Relaxed point defects in GeSn3O8 (P-421m)

Each is one defect in a periodic cell, named by the atoms that it adds and removes. Nearby atoms may have rearranged, and its site needn't be the most stable one. Unless it was free, the lattice is the bulk crystal's, which may come from another functional.

Ge in place of one O atom (Ge11O79Sn30, charge +2), loosely relaxed in r2SCAN:
120
Lattice="9.3493 -4.6747 0 4.6747 9.3493 0 0 0 12.4716" pbc="T T T"
O 8.242 -1.445 0.628
Sn 2.406 -0.069 0.709
Sn 6.913 0.094 0.708
O 1.083 1.493 0.729
Sn 11.639 4.587 0.729
Sn 7.039 4.696 0.748
Sn 2.414 4.783 0.733
O 3.829 3.293 0.847
O 10.229 6.091 0.843
O 3.916 -1.407 0.904
O 10.176 1.385 0.884
O 5.439 1.453 0.907
O 8.46 3.19 0.864
O 13.191 3.246 0.864
O 5.594 6.167 0.864
O 7.842 -3.772 2.3
Ge 8.477 -2.094 2.323
O 6.25 -1.115 2.304
O 7.954 0.92 2.304
O 3.081 1.231 2.305
Ge 9.311 2.317 2.313
Ge 1.43 2.47 2.324
Ge 4.708 2.47 2.313
O 10.702 3.628 2.3
O 6.079 3.73 2.298
O 3.347 5.717 2.298
O 8.007 5.652 2.299
Ge 9.402 6.944 2.313
Ge 4.735 7.06 2.311
O 6.097 8.421 2.301
O 3.907 -1.418 3.715
O 10.179 1.391 3.74
O 5.446 1.46 3.711
O 8.461 3.199 3.758
O 13.189 3.242 3.755
O 3.828 3.291 3.779
Sn 7.038 4.696 3.845
O 10.24 6.091 3.784
O 5.593 6.161 3.756
Sn 2.411 -0.077 3.891
Sn 6.906 0.098 3.893
O 1.092 1.477 3.909
Sn 11.642 4.583 3.867
Sn 2.407 4.777 3.854
O 8.214 -1.449 4.019
O 7.969 -3.835 5.42
Sn 4.702 -2.339 5.423
O 10.776 -0.863 5.41
Sn 9.329 2.323 5.417
Sn 4.676 2.357 5.433
O 6.121 3.778 5.428
O 7.936 5.591 5.439
Sn 4.706 7.03 5.415
Sn 9.371 -2.349 5.453
O 5.995 -0.797 5.487
O 3.328 0.854 5.471
O 7.851 0.965 5.462
O 10.788 3.719 5.471
O 3.245 5.633 5.463
O 6.16 8.422 5.47
O 3.762 -1.48 7.043
O 8.433 -1.434 7.03
O 0.947 1.448 7.043
O 10.226 1.419 7.028
O 5.604 1.492 7.046
O 13.153 3.245 7.032
O 3.752 3.26 7.022
O 8.456 3.26 7.028
O 5.589 6.101 7.023
O 10.309 6.116 7.018
Sn 2.375 -0.003 7.094
Sn 7.003 0.015 7.09
Sn 11.674 0.014 7.074
Sn 7.022 4.681 7.073
Sn 11.724 4.669 7.076
Sn 9.354 -2.326 8.636
Sn 4.676 2.374 8.635
Sn 9.351 2.357 8.635
Sn 4.696 7.004 8.635
Sn 9.376 6.99 8.636
O 7.925 -3.796 8.711
O 6.12 -0.869 8.71
O 10.801 -0.873 8.71
O 3.256 0.885 8.711
O 7.903 0.888 8.712
O 6.125 3.822 8.712
O 10.827 3.792 8.707
O 7.923 5.543 8.709
O 3.214 5.571 8.705
O 6.144 8.473 8.711
Ge 2.375 -0.004 10.132
Ge 6.998 0.018 10.134
Ge 11.675 0.02 10.14
Ge 7.026 4.682 10.148
Ge 11.72 4.666 10.145
O 3.704 -1.396 10.153
O 8.367 -1.359 10.162
O 1.012 1.375 10.152
O 5.661 1.414 10.15
O 10.309 1.36 10.165
O 3.685 3.336 10.168
O 8.38 3.322 10.168
O 13.079 3.314 10.16
O 5.668 6.04 10.169
O 10.367 6.035 10.172
O 7.924 -3.841 11.623
O 6.052 -0.803 11.565
O 10.814 -0.842 11.63
O 3.289 0.845 11.58
O 7.845 0.926 11.585
O 10.808 3.745 11.576
O 6.142 3.804 11.615
O 3.231 5.61 11.575
O 7.915 5.567 11.605
O 6.173 8.458 11.58
Sn 4.704 -2.337 11.678
Sn 9.369 -2.345 11.652
Sn 9.33 2.319 11.688
Sn 4.672 2.36 11.67
Sn 4.71 7.035 11.686

Ge in place of one O atom (Ge11O79Sn30, charge +4), loosely relaxed in r2SCAN:
120
Lattice="9.3493 -4.6747 0 4.6747 9.3493 0 0 0 12.4716" pbc="T T T"
Sn 2.37 0.042 0.796
Sn 6.969 -0.038 0.801
O 10.181 1.41 0.803
O 0.878 1.485 0.83
O 3.792 3.247 0.803
Sn 11.641 4.562 0.806
Sn 2.373 4.731 0.799
Sn 7.015 4.671 0.807
O 3.793 -1.46 0.885
O 8.484 -1.426 0.872
O 5.546 1.436 0.911
O 8.47 3.236 0.922
O 13.195 3.226 0.859
O 10.205 6.048 0.851
O 5.576 6.109 0.924
O 7.971 -3.713 2.264
Ge 9.359 -2.342 2.334
O 6.04 -1.027 2.314
O 10.736 -0.976 2.278
O 3.299 1.013 2.316
O 7.966 0.952 2.298
Ge 4.667 2.35 2.343
O 10.723 3.614 2.329
O 6.026 3.692 2.308
O 7.982 5.635 2.322
O 3.301 5.681 2.321
Ge 9.342 6.978 2.337
O 6.053 8.391 2.291
Ge 9.329 2.284 2.352
Ge 4.687 7.031 2.352
O 0.884 1.443 3.75
O 3.802 -1.468 3.769
O 8.474 -1.461 3.754
Sn 2.351 -0.016 3.843
Sn 6.997 -0.013 3.845
O 5.54 1.444 3.772
O 10.208 1.394 3.762
O 3.799 3.244 3.766
O 8.464 3.188 3.775
O 13.158 3.246 3.76
Sn 7.01 4.656 3.846
Sn 11.693 4.677 3.839
O 5.555 6.129 3.769
O 10.22 6.086 3.763
Sn 2.337 4.662 3.863
Sn 9.354 -2.354 5.386
O 6.1 -0.953 5.44
O 3.217 0.945 5.449
Sn 9.356 2.286 5.397
Sn 4.663 2.35 5.403
O 10.819 3.693 5.448
O 7.919 5.557 5.445
Sn 4.667 7.025 5.385
Sn 9.347 6.973 5.402
O 7.896 -3.773 5.456
O 10.794 -0.923 5.485
O 7.903 0.877 5.461
O 6.1 3.761 5.45
O 3.209 5.612 5.482
O 6.126 8.439 5.454
O 8.412 -1.457 7.007
O 3.768 -1.433 7.028
Sn 6.972 -0.049 7.048
O 0.852 1.39 7.043
O 5.568 1.402 7.011
O 8.446 3.261 6.993
Sn 11.693 4.608 7.048
Sn 7.008 4.663 7.048
O 5.606 6.095 6.982
Sn 2.352 0.03 7.053
Sn 11.685 0.008 7.109
O 10.202 1.396 7.096
O 3.799 3.284 7.079
O 13.208 3.286 7.056
O 10.226 6.01 7.068
Sn 9.244 -2.369 8.579
Sn 4.742 2.302 8.614
Sn 9.155 2.326 8.594
Sn 4.875 7.03 8.569
Sn 9.313 6.998 8.614
O 6.142 -0.968 8.719
O 10.795 -0.987 8.714
O 7.836 0.817 8.721
O 3.23 0.909 8.72
O 6.139 3.789 8.723
O 7.845 5.574 8.709
O 3.211 5.757 8.717
O 7.845 -3.853 8.76
O 10.9 3.549 8.822
O 6.139 8.571 8.769
Ge 11.799 1.877 10.149
O 3.725 -1.382 10.182
O 8.396 -1.386 10.198
Ge 6.958 -0.057 10.164
Ge 2.474 -0.013 10.17
O 5.646 1.303 10.165
O 10.126 1.325 10.192
O 1.093 1.597 10.228
O 3.765 3.219 10.193
O 13.056 3.207 10.187
O 8.359 3.348 10.165
Ge 7.002 4.689 10.163
Ge 11.538 4.759 10.152
O 10.213 5.983 10.177
O 5.658 6.05 10.184
Ge 1.994 3.418 10.448
O 10.873 3.567 11.519
O 6.146 -0.964 11.619
O 3.257 0.902 11.616
O 7.807 0.852 11.614
O 6.162 3.783 11.616
O 12.474 5.442 11.597
O 7.854 5.565 11.624
O 3.184 5.731 11.607
O 6.136 8.579 11.583
Sn 4.787 2.29 11.737
Sn 9.315 6.996 11.747
Sn 9.133 -2.456 11.771
Sn 9.15 2.346 11.755
Sn 4.871 7.033 11.79

Ge in place of one O atom (Ge11O79Sn30, charge +3, atomic moments summing to 0.8 μB), loosely relaxed in r2SCAN:
120
Lattice="9.3493 -4.6747 0 4.6747 9.3493 0 0 0 12.4716" pbc="T T T"
O 8.422 -1.305 0.685
Sn 2.395 -0.089 0.714
Sn 11.745 0.119 0.715
Sn 6.954 0.163 0.688
Sn 11.645 4.561 0.725
Sn 7.021 4.678 0.738
O 0.995 1.439 0.783
O 3.955 -1.392 0.925
O 5.413 1.436 0.91
O 10.164 1.39 0.88
O 8.476 3.215 0.856
O 13.189 3.226 0.868
O 3.789 3.28 0.862
O 5.564 6.13 0.865
O 10.244 6.087 0.865
O 7.873 -3.791 2.298
Ge 8.168 -2.044 2.318
O 6.419 -1.173 2.305
O 7.917 1.007 2.305
O 3.046 1.224 2.306
Ge 9.313 2.336 2.312
Ge 1.429 2.415 2.318
Ge 4.697 2.471 2.313
O 10.712 3.622 2.3
O 6.077 3.707 2.299
O 7.967 5.643 2.298
O 3.306 5.695 2.299
Ge 9.343 6.884 2.313
Ge 4.729 7.034 2.311
O 6.119 8.364 2.301
O 3.947 -1.399 3.696
O 5.415 1.44 3.709
O 10.161 1.39 3.745
O 0.998 1.425 3.846
O 8.48 3.226 3.765
O 13.191 3.228 3.752
O 3.792 3.282 3.765
O 5.562 6.125 3.756
O 10.25 6.085 3.76
Sn 2.396 -0.097 3.887
Sn 11.738 0.112 3.872
Sn 6.948 0.168 3.914
Sn 11.647 4.559 3.869
Sn 7.019 4.678 3.853
O 8.403 -1.304 3.955
O 7.932 -3.784 5.396
Sn 9.383 -2.353 5.441
Sn 4.715 -2.34 5.417
O 6.081 -0.851 5.449
O 10.816 -0.898 5.413
O 3.277 0.879 5.449
Sn 9.339 2.344 5.428
Sn 4.651 2.357 5.435
O 6.117 3.758 5.434
O 7.922 5.607 5.428
Sn 4.708 7.019 5.42
O 7.841 1.014 5.493
O 10.81 3.716 5.479
O 3.233 5.64 5.472
O 6.173 8.396 5.467
O 3.799 -1.446 7.028
O 8.46 -1.419 7.02
O 0.928 1.423 7.036
O 5.565 1.442 7.032
O 10.219 1.409 7.026
O 3.762 3.264 7.031
O 8.477 3.288 7.031
O 13.174 3.274 7.025
O 5.577 6.091 7.027
O 10.297 6.109 7.018
Sn 2.375 -0.005 7.094
Sn 7.005 0.005 7.094
Sn 11.677 0.012 7.083
Sn 7.022 4.685 7.074
Sn 11.73 4.684 7.078
Sn 9.362 -2.324 8.635
Sn 4.686 2.358 8.636
Sn 9.356 2.359 8.634
Sn 4.691 7.014 8.635
Sn 9.37 6.995 8.637
O 7.918 -3.776 8.714
O 6.14 -0.889 8.715
O 10.81 -0.88 8.712
O 3.241 0.892 8.715
O 7.889 0.902 8.71
O 6.142 3.8 8.709
O 10.842 3.789 8.706
O 3.206 5.586 8.705
O 7.906 5.566 8.709
O 6.166 8.454 8.713
Ge 2.375 -0.006 10.134
Ge 7.007 0.011 10.131
Ge 11.68 0.018 10.134
Ge 7.025 4.684 10.144
Ge 11.723 4.678 10.141
O 3.734 -1.37 10.17
O 8.39 -1.348 10.17
O 0.998 1.356 10.158
O 5.636 1.377 10.166
O 10.305 1.353 10.165
O 3.695 3.34 10.159
O 8.394 3.345 10.163
O 13.093 3.338 10.168
O 5.657 6.028 10.164
O 10.358 6.031 10.174
O 7.903 -3.807 11.644
O 10.838 -0.865 11.628
O 6.12 -0.839 11.6
O 3.25 0.863 11.6
O 7.848 0.963 11.559
O 10.82 3.747 11.569
O 6.138 3.786 11.609
O 3.224 5.614 11.567
O 7.904 5.579 11.614
O 6.183 8.434 11.584
Sn 4.718 -2.338 11.688
Sn 9.379 -2.349 11.663
Sn 9.34 2.339 11.676
Sn 4.647 2.362 11.671
Sn 4.713 7.023 11.682

Sn in place of one O atom (Ge10O79Sn31, charge +2), loosely relaxed in r2SCAN:
120
Lattice="9.3493 -4.6747 0 4.6747 9.3493 0 0 0 12.4716" pbc="T T T"
O 8.214 -1.45 0.561
Sn 2.416 -0.078 0.707
Sn 6.942 0.117 0.684
O 1.038 1.424 0.668
Sn 11.646 4.576 0.724
Sn 7.029 4.691 0.742
Sn 2.427 4.828 0.725
O 10.233 6.082 0.845
O 3.947 -1.404 0.916
O 10.177 1.411 0.876
O 5.462 1.459 0.904
O 8.442 3.187 0.862
O 13.195 3.241 0.86
O 3.803 3.268 0.853
O 5.6 6.168 0.859
O 7.829 -3.791 2.302
Ge 8.266 -2.044 2.328
O 6.367 -1.165 2.308
O 7.967 0.922 2.306
O 3.123 1.17 2.305
Ge 9.309 2.329 2.312
Ge 4.714 2.458 2.31
Sn 1.387 2.591 2.322
O 10.696 3.628 2.301
O 6.06 3.74 2.297
O 7.996 5.641 2.298
O 3.376 5.737 2.296
Ge 9.384 6.905 2.312
Ge 4.753 7.068 2.31
O 6.112 8.406 2.303
O 3.937 -1.417 3.701
O 10.179 1.414 3.748
O 5.463 1.469 3.712
O 8.446 3.198 3.758
O 13.193 3.235 3.762
O 3.795 3.269 3.769
Sn 7.028 4.692 3.848
O 10.243 6.083 3.781
O 5.596 6.16 3.762
Sn 2.423 -0.084 3.893
Sn 6.929 0.126 3.918
Sn 11.649 4.572 3.874
Sn 2.431 4.838 3.867
O 1.051 1.409 3.975
O 8.18 -1.449 4.099
O 7.96 -3.844 5.432
Sn 4.707 -2.337 5.424
O 10.786 -0.856 5.402
Sn 9.327 2.338 5.423
Sn 4.67 2.357 5.436
O 6.107 3.785 5.43
O 7.941 5.587 5.434
Sn 4.723 7.04 5.423
Sn 9.368 -2.356 5.471
O 5.971 -0.769 5.492
O 3.339 0.847 5.472
O 7.85 0.988 5.486
O 10.787 3.719 5.475
O 3.264 5.642 5.486
O 6.196 8.396 5.475
O 3.763 -1.486 7.044
O 8.433 -1.431 7.041
O 10.229 1.425 7.027
O 5.608 1.503 7.047
O 3.743 3.256 7.023
O 8.458 3.269 7.032
O 13.161 3.25 7.035
O 5.596 6.103 7.028
O 10.313 6.119 7.017
Sn 2.382 -0.005 7.096
Sn 6.997 0.015 7.095
Sn 11.665 0.009 7.079
O 0.954 1.445 7.053
Sn 7.023 4.684 7.074
Sn 11.723 4.668 7.08
Sn 9.353 -2.33 8.635
Sn 4.677 2.378 8.634
Sn 9.35 2.355 8.635
Sn 4.695 7.002 8.635
Sn 9.376 6.988 8.635
O 7.924 -3.799 8.712
O 6.112 -0.864 8.71
O 10.794 -0.871 8.713
O 3.267 0.878 8.712
O 7.902 0.89 8.709
O 6.122 3.829 8.71
O 10.824 3.792 8.708
O 7.927 5.542 8.709
O 3.214 5.567 8.705
O 6.149 8.469 8.711
O 8.361 -1.36 10.15
Ge 2.383 -0.009 10.129
Ge 6.996 0.02 10.127
Ge 11.672 0.016 10.14
O 1.017 1.369 10.141
O 5.667 1.425 10.147
Ge 7.025 4.685 10.145
Ge 11.72 4.666 10.143
O 3.707 -1.402 10.152
O 10.313 1.366 10.164
O 3.68 3.332 10.167
O 8.376 3.326 10.163
O 13.08 3.312 10.158
O 5.673 6.041 10.165
O 10.369 6.038 10.171
O 7.916 -3.851 11.612
Sn 9.365 -2.353 11.635
O 6.037 -0.78 11.56
O 10.818 -0.834 11.632
O 3.301 0.835 11.578
O 7.854 0.94 11.562
O 10.803 3.746 11.574
O 6.131 3.807 11.611
O 3.247 5.615 11.563
O 7.919 5.564 11.607
O 6.198 8.439 11.575
Sn 4.711 -2.335 11.679
Sn 9.329 2.333 11.681
Sn 4.667 2.357 11.668
Sn 4.724 7.042 11.681

Sn in place of one O atom (Ge10O79Sn31, charge +4), loosely relaxed in r2SCAN:
120
Lattice="9.3493 -4.6747 0 4.6747 9.3493 0 0 0 12.4716" pbc="T T T"
Sn 6.969 -0.055 0.805
Sn 2.374 0.045 0.795
O 10.174 1.417 0.814
O 0.862 1.459 0.844
O 3.823 3.262 0.808
Sn 11.638 4.555 0.814
Sn 2.37 4.735 0.813
Sn 7.017 4.671 0.807
O 10.188 6.03 0.846
O 3.808 -1.445 0.89
O 8.491 -1.431 0.878
O 5.537 1.41 0.914
O 13.198 3.228 0.852
O 8.49 3.254 0.92
O 5.552 6.085 0.919
O 7.959 -3.709 2.264
Ge 9.358 -2.345 2.339
O 6.052 -1.046 2.319
O 10.744 -0.989 2.287
O 3.288 1.025 2.319
O 7.956 0.959 2.296
Ge 4.67 2.349 2.344
O 10.733 3.603 2.333
O 6.045 3.675 2.308
O 7.967 5.648 2.322
O 3.288 5.694 2.328
Ge 4.69 7.031 2.35
Ge 9.342 6.974 2.338
O 6.065 8.373 2.287
Ge 9.327 2.283 2.352
O 3.811 -1.463 3.769
O 8.481 -1.454 3.755
Sn 2.352 -0.02 3.843
Sn 6.997 -0.012 3.846
O 0.873 1.427 3.752
O 5.53 1.432 3.774
O 10.196 1.384 3.763
O 8.473 3.197 3.773
O 3.813 3.256 3.768
O 13.173 3.257 3.759
Sn 7.007 4.655 3.846
Sn 11.695 4.675 3.838
O 5.545 6.117 3.767
O 10.206 6.068 3.762
Sn 2.331 4.655 3.866
O 7.886 -3.765 5.447
Sn 9.355 -2.353 5.385
O 6.107 -0.969 5.434
O 3.201 0.959 5.448
Sn 9.354 2.289 5.394
Sn 4.663 2.35 5.406
O 6.124 3.737 5.45
O 10.827 3.687 5.444
O 7.901 5.571 5.444
Sn 4.67 7.026 5.385
Sn 9.346 6.965 5.401
O 10.804 -0.931 5.487
O 7.893 0.884 5.467
O 3.199 5.628 5.471
O 6.144 8.418 5.455
O 8.403 -1.472 7.002
O 3.788 -1.418 7.021
Sn 6.965 -0.066 7.046
O 0.823 1.347 7.029
O 5.552 1.377 7.011
O 8.474 3.285 6.995
Sn 11.699 4.613 7.034
Sn 7.009 4.662 7.047
O 5.578 6.066 6.984
Sn 2.357 0.029 7.053
Sn 11.696 0.028 7.1
O 10.203 1.41 7.088
O 3.829 3.313 7.08
O 13.207 3.285 7.06
O 10.208 5.989 7.074
Sn 9.255 -2.386 8.57
O 10.768 -0.988 8.615
Sn 4.75 2.298 8.616
Sn 9.138 2.305 8.587
Sn 4.876 7.014 8.575
Sn 9.297 7.008 8.615
O 7.81 -3.832 8.746
O 6.159 -0.999 8.72
O 7.824 0.809 8.716
O 3.206 0.937 8.719
O 6.193 3.747 8.718
O 7.83 5.59 8.708
O 3.171 5.789 8.753
O 6.166 8.537 8.756
O 10.927 3.51 8.866
Ge 11.757 2.044 10.139
Ge 11.531 4.806 10.149
O 8.426 -1.375 10.197
O 3.735 -1.347 10.184
Ge 6.957 -0.077 10.164
Ge 2.446 0.01 10.169
O 5.642 1.264 10.163
O 10.135 1.291 10.195
O 1.034 1.538 10.218
O 3.882 3.261 10.194
O 13.12 3.262 10.182
O 8.396 3.354 10.164
Ge 7.01 4.68 10.162
O 5.649 6.016 10.183
O 10.174 5.97 10.176
Sn 1.97 3.654 10.545
O 10.903 3.527 11.48
O 6.169 -1 11.62
O 7.799 0.842 11.617
O 3.228 0.94 11.613
O 6.218 3.744 11.621
O 12.43 5.465 11.61
O 7.842 5.579 11.623
O 3.15 5.773 11.571
O 6.162 8.552 11.595
Sn 4.809 2.278 11.736
Sn 9.301 7.005 11.748
Sn 9.132 -2.476 11.779
Sn 9.137 2.329 11.76
Sn 4.873 7.023 11.78

Sn in place of one O atom (Ge10O79Sn31, charge +6), loosely relaxed in r2SCAN:
120
Lattice="9.3493 -4.6747 0 4.6747 9.3493 0 0 0 12.4716" pbc="T T T"
O 10.161 1.116 0.497
O 3.849 -1.48 0.829
O 8.478 -1.358 0.78
Sn 2.518 0.025 0.8
Sn 6.796 -0.021 0.848
O 1.024 1.593 0.799
O 13.118 3.246 0.84
Sn 11.589 4.621 0.84
Sn 6.95 4.717 0.793
O 5.511 1.512 0.852
O 3.772 3.239 0.858
Sn 2.611 4.842 0.922
O 5.465 6.139 0.862
O 10.199 6.091 0.887
O 8.451 3.209 0.954
O 7.996 -3.669 2.233
O 10.753 -0.887 2.225
O 6.078 8.448 2.234
Ge 9.367 -2.282 2.282
O 3.371 1.001 2.328
O 7.945 0.975 2.267
O 10.682 3.576 2.319
O 6.011 3.738 2.306
O 7.945 5.648 2.294
Ge 9.309 6.972 2.344
Ge 4.723 7.144 2.342
O 6.01 -1.017 2.365
Ge 4.693 2.369 2.367
O 3.299 5.826 2.439
Ge 9.179 2.386 2.48
O 8.5 -1.424 3.712
O 0.914 1.508 3.696
O 10.203 6.077 3.742
O 5.57 6.226 3.748
O 3.77 -1.479 3.752
Sn 2.35 0.023 3.834
O 10.129 1.436 3.768
O 5.6 1.482 3.756
O 3.787 3.265 3.753
O 8.374 3.253 3.849
O 13.205 3.349 3.754
Sn 11.691 4.695 3.848
Sn 7.032 0.002 3.871
Sn 11.633 0.011 3.866
Sn 6.957 4.741 3.864
O 7.893 -3.725 5.439
Sn 9.352 -2.347 5.37
O 6.128 -0.94 5.444
O 10.753 -0.892 5.435
O 3.291 0.916 5.414
Sn 4.701 2.35 5.385
O 6.049 3.838 5.448
O 3.191 5.673 5.411
Sn 9.356 6.992 5.392
Sn 4.673 7.066 5.399
O 6.117 8.487 5.421
O 7.933 0.885 5.472
Sn 9.325 2.364 5.452
O 10.803 3.747 5.453
O 7.926 5.568 5.459
O 3.798 -1.452 7.01
Sn 2.395 0.004 7.007
Sn 11.688 0.041 6.984
O 0.965 1.446 6.993
O 5.649 1.48 7.029
O 3.75 3.278 6.986
O 13.181 3.337 7.034
O 10.252 6.071 7.04
O 5.58 6.156 7.012
O 8.466 -1.442 7.055
Sn 7.006 -0.033 7.059
O 10.206 1.408 7.064
O 8.373 3.212 7.068
Sn 6.98 4.695 7.06
Sn 11.701 4.686 7.066
Sn 9.442 -2.339 8.578
O 3.413 0.816 8.623
Sn 9.279 2.284 8.616
Sn 4.658 2.409 8.554
O 3.263 5.709 8.596
Sn 9.314 6.955 8.602
Sn 4.768 7.125 8.604
O 6.108 -0.932 8.733
O 10.863 -0.818 8.686
O 10.812 3.676 8.719
O 6.05 3.87 8.732
O 7.844 5.556 8.725
O 6.263 8.469 8.695
O 7.909 -3.771 8.771
O 7.903 0.736 8.825
Ge 2.561 4.797 9.932
Ge 2.575 -0.018 10.046
O 1.292 1.364 9.967
Ge 6.686 0.123 10.1
O 8.312 3.273 10.11
Ge 11.595 4.626 10.1
Ge 6.952 4.724 10.145
O 10.262 5.957 10.139
O 3.724 -1.437 10.206
O 5.578 1.506 10.153
O 3.603 3.306 10.167
O 13.097 3.386 10.19
O 5.632 6.107 10.197
O 10.224 1.069 10.328
O 8.807 -1.685 10.475
Sn 9.528 -3.506 11.549
O 7.647 -3.818 11.622
O 6.134 -0.881 11.558
O 1.324 -0.649 11.629
O 3.309 0.854 11.578
O 7.801 0.915 11.598
O 10.823 3.707 11.603
O 6.115 3.822 11.607
O 3.195 5.462 11.557
O 7.914 5.473 11.617
Sn 4.649 2.417 11.71
Sn 9.22 2.594 11.723
Sn 9.379 6.92 11.701
Sn 4.667 7.036 11.705
Sn 9.361 -0.323 11.755

Sn in place of one O atom (Ge10O79Sn31, charge +5, atomic moments summing to 0.8 μB), loosely relaxed in r2SCAN:
120
Lattice="9.3493 -4.6747 0 4.6747 9.3493 0 0 0 12.4716" pbc="T T T"
O 10.128 1.315 0.676
O 3.832 -1.488 0.829
O 8.485 -1.389 0.786
Sn 2.499 0.012 0.803
Sn 6.832 -0.042 0.831
O 1.008 1.548 0.843
O 5.527 1.495 0.849
O 13.123 3.247 0.845
Sn 11.586 4.614 0.832
Sn 6.952 4.717 0.788
O 3.779 3.238 0.859
O 8.418 3.228 0.934
Sn 2.545 4.811 0.893
O 10.201 6.097 0.882
O 5.5 6.165 0.851
O 7.987 -3.677 2.24
O 10.732 -0.898 2.242
Ge 9.349 -2.293 2.295
O 7.937 0.949 2.265
O 3.367 0.994 2.324
O 10.689 3.594 2.319
O 6 3.741 2.301
O 7.948 5.654 2.294
Ge 9.312 6.973 2.342
Ge 4.723 7.115 2.339
O 6.076 8.434 2.251
O 6.003 -1.017 2.353
Ge 9.243 2.314 2.386
Ge 4.694 2.364 2.355
O 3.32 5.775 2.401
O 8.484 -1.435 3.728
O 0.906 1.5 3.708
O 10.208 6.085 3.747
O 5.581 6.2 3.75
O 3.772 -1.473 3.756
Sn 2.348 0.022 3.837
O 10.159 1.42 3.754
O 5.589 1.479 3.758
O 3.784 3.249 3.754
O 8.403 3.21 3.783
O 13.196 3.316 3.751
Sn 6.986 4.704 3.849
Sn 11.691 4.687 3.841
Sn 7.019 0 3.862
Sn 11.654 0.005 3.863
O 7.9 -3.736 5.436
Sn 9.354 -2.346 5.379
O 6.116 -0.926 5.447
O 10.766 -0.901 5.437
O 3.28 0.92 5.423
Sn 4.694 2.352 5.39
Sn 9.326 2.36 5.414
O 6.066 3.821 5.443
O 10.797 3.751 5.446
O 3.212 5.65 5.418
O 7.937 5.554 5.449
Sn 9.353 6.995 5.393
Sn 4.683 7.052 5.394
O 6.11 8.492 5.429
O 7.927 0.887 5.461
O 3.785 -1.445 7.011
O 8.456 -1.434 7.043
Sn 2.381 0.018 7.02
Sn 11.687 0.035 6.997
O 10.216 1.415 7.042
O 0.952 1.461 7.017
O 5.64 1.479 7.032
O 3.752 3.269 7.003
O 13.17 3.319 7.027
O 10.253 6.082 7.036
O 5.591 6.153 7.013
Sn 7.005 -0.021 7.059
O 8.384 3.207 7.053
Sn 6.992 4.689 7.057
Sn 11.698 4.685 7.06
Sn 9.402 -2.311 8.596
O 3.398 0.824 8.642
Sn 9.295 2.285 8.614
Sn 4.672 2.399 8.576
O 3.265 5.688 8.61
Sn 9.316 6.974 8.604
Sn 4.756 7.116 8.603
O 6.122 -0.927 8.736
O 10.839 -0.795 8.708
O 10.803 3.697 8.704
O 6.055 3.871 8.725
O 7.852 5.561 8.718
O 6.239 8.484 8.701
O 7.903 -3.778 8.759
O 7.917 0.746 8.802
O 1.268 1.399 9.976
Ge 2.542 4.8 9.966
Ge 2.545 -0.01 10.061
Ge 6.765 0.09 10.119
O 8.297 3.276 10.102
Ge 11.592 4.628 10.097
Ge 6.958 4.724 10.142
O 10.269 5.977 10.133
O 3.707 -1.428 10.205
O 5.618 1.477 10.165
O 3.625 3.318 10.171
O 13.075 3.371 10.179
O 5.637 6.115 10.194
O 10.239 1.178 10.321
O 8.692 -1.626 10.434
Sn 9.515 -3.423 11.569
O 6.113 -0.877 11.566
O 1.3 -0.621 11.617
O 7.882 0.844 11.603
O 3.291 0.863 11.584
O 10.792 3.743 11.593
O 6.11 3.828 11.601
O 3.192 5.507 11.569
O 7.909 5.486 11.608
O 12.329 5.519 11.62
Sn 4.66 2.403 11.712
Sn 9.209 2.586 11.716
Sn 9.374 6.926 11.698
Sn 4.664 7.049 11.703
Sn 9.51 -0.376 11.781
